Relaxed surfaces of ZrYb4N4 (R-3m)

Miller indices refer to the conventional cell with roughly a = 3.4 Å, c = 42.2 Å. A slab's termination, or an adsorbate's site, needn't be the most stable one. Unless it was free, the lattice is the bulk crystal's, which may come from another functional.

A (0001) slab (4 N, 4 Yb and 1 Zr atoms), relaxed in r2SCAN:
9
Lattice="3.3622 0 0 1.6811 2.9135 0 0 0 26.0297" pbc="T T F"
Yb 3.362 0.027 7.641
N 3.362 1.97 8.812
Yb 1.681 0.999 10.329
N 3.362 0.034 11.764
Zr 3.362 1.975 13.015
N 1.681 1.004 14.267
Yb 3.362 0.038 15.701
N 3.362 1.981 17.217
Yb 1.681 1.01 18.389
